Relaxed point defects in AgVO3 (C2/c)

Each is one defect in a periodic cell, named by the atoms that it adds and removes. Nearby atoms may have rearranged, and its site needn't be the most stable one. Unless it was free, the lattice is the bulk crystal's, which may come from another functional.

V in place of one O atom (Ag12O35V13, charge +1, atomic moments summing to 3.7 μB), loosely relaxed in r2SCAN:
60
Lattice="0 -9.9728 0 -9.1786 0 -4.4943 6.8281 -4.9864 -6.1118" pbc="T T T"
V -0.698 -8.926 -9.486
V -0.513 -12.135 -9.282
Ag -2.665 -5.683 -9.292
Ag -3.269 -12.584 -8.95
O -4.096 -7.499 -8.43
O -1.553 -9.277 -7.959
O 1.024 -5.554 -7.979
O -1.485 -11.968 -7.715
O -4.415 -10.295 -7.655
Ag 1.67 -12.348 -7.346
O 3.503 -10.822 -7.326
V 3.762 -5.836 -7.212
O -1.687 -5.72 -7.239
Ag 1.985 -8.952 -6.993
O 5.365 -5.653 -6.763
V -1.259 -10.507 -6.671
V -0.115 -5.898 -6.643
Ag -3.554 -4.257 -6.583
Ag -3.285 -7.395 -6.416
V -5.361 -10.787 -6.215
O 0.357 -10.513 -6.239
O 0.138 -7.464 -6.123
V -6.868 -5.808 -6.086
O 5.518 -9.559 -5.872
O -5.218 -5.772 -5.797
O -4.97 -2.395 -5.843
O 2.783 -5.539 -5.741
O 0.071 -4.771 -5.255
O -2.272 -10.322 -5.234
O 2.246 -12.78 -5.139
O -4.95 -9.69 -4.847
O 2.97 -8.987 -4.842
O -2.536 -4.165 -4.571
V 2.75 -4.257 -4.483
V 4.588 -9.023 -4.437
O -7.618 -5.553 -4.377
O -2.59 -7.608 -4.35
Ag 1.238 -10.875 -4.127
Ag 1.067 -7.831 -4.096
O -8.06 -2.512 -4.083
O 4.349 -4.103 -4.001
V -0.985 -4.179 -3.939
V -2.212 -9.168 -3.841
Ag -4.09 -2.638 -3.759
Ag -4.651 -6.642 -3.715
O -7.277 -8.897 -3.62
O -0.535 -2.614 -3.526
V -5.539 -9.36 -3.192
O -0.667 -9.196 -3.221
O -5.917 -3.852 -2.971
O 1.927 -4.666 -2.91
O -3.373 -9.667 -2.529
O -0.895 -5.302 -2.544
O 2.173 -10.637 -2.057
O 1.879 -7.351 -2.03
O -3.284 -2.412 -1.638
Ag 0.291 -2.334 -1.559
Ag 0.465 -9.138 -1.077
V -1.676 -5.804 -1.028
O -1.09 -7.312 -0.543

V in place of one O atom (Ag12O35V13, charge +2, atomic moments summing to 2.8 μB), loosely relaxed in r2SCAN:
60
Lattice="0 -9.9728 0 -9.1786 0 -4.4943 6.8281 -4.9864 -6.1118" pbc="T T T"
V -0.704 -8.949 -9.464
V -0.469 -12.134 -9.257
Ag -2.693 -5.722 -9.294
Ag -3.249 -12.631 -8.986
O -4.135 -7.521 -8.435
O 1.023 -5.486 -8.011
O -1.549 -9.231 -7.891
O -1.5 -11.99 -7.687
O -4.436 -10.308 -7.654
Ag 1.684 -12.345 -7.326
O 3.52 -10.846 -7.337
O -1.692 -5.731 -7.274
V 3.773 -5.818 -7.21
Ag 1.988 -8.978 -7.002
O 5.38 -5.658 -6.761
V -1.289 -10.523 -6.704
V -0.122 -5.873 -6.664
Ag -3.569 -4.261 -6.571
Ag -3.314 -7.376 -6.418
V -5.359 -10.788 -6.201
O 0.3 -10.479 -6.235
O 0.165 -7.428 -6.149
V -6.872 -5.817 -6.089
O 5.518 -9.577 -5.861
O -5.226 -5.798 -5.791
O 2.782 -5.494 -5.758
O -4.955 -2.385 -5.805
O -2.264 -10.334 -5.271
O 0.038 -4.761 -5.275
O 2.222 -12.755 -5.108
O 2.936 -9.02 -4.864
O -4.922 -9.647 -4.846
O -2.579 -4.225 -4.541
V 2.745 -4.235 -4.472
V 4.554 -9.043 -4.446
O -2.559 -7.619 -4.366
O -7.596 -5.569 -4.346
Ag 1.193 -10.878 -4.094
Ag 1.083 -7.773 -4.117
O -8.041 -2.563 -4.101
O 4.339 -4.084 -3.979
V -2.189 -9.172 -3.857
V -1.014 -4.202 -3.938
O -7.216 -8.854 -3.671
Ag -4.584 -6.578 -3.677
Ag -4.082 -2.629 -3.742
O -0.587 -2.631 -3.527
O -0.634 -9.215 -3.271
V -5.483 -9.331 -3.204
O 1.923 -4.674 -2.907
O -5.934 -3.842 -2.938
O -3.351 -9.648 -2.54
O -0.88 -5.316 -2.542
O 2.173 -10.657 -2.017
O 1.873 -7.356 -2.036
O -3.306 -2.391 -1.628
Ag 0.271 -2.359 -1.565
Ag 0.472 -9.148 -1.094
V -1.659 -5.818 -1.026
O -1.052 -7.323 -0.553
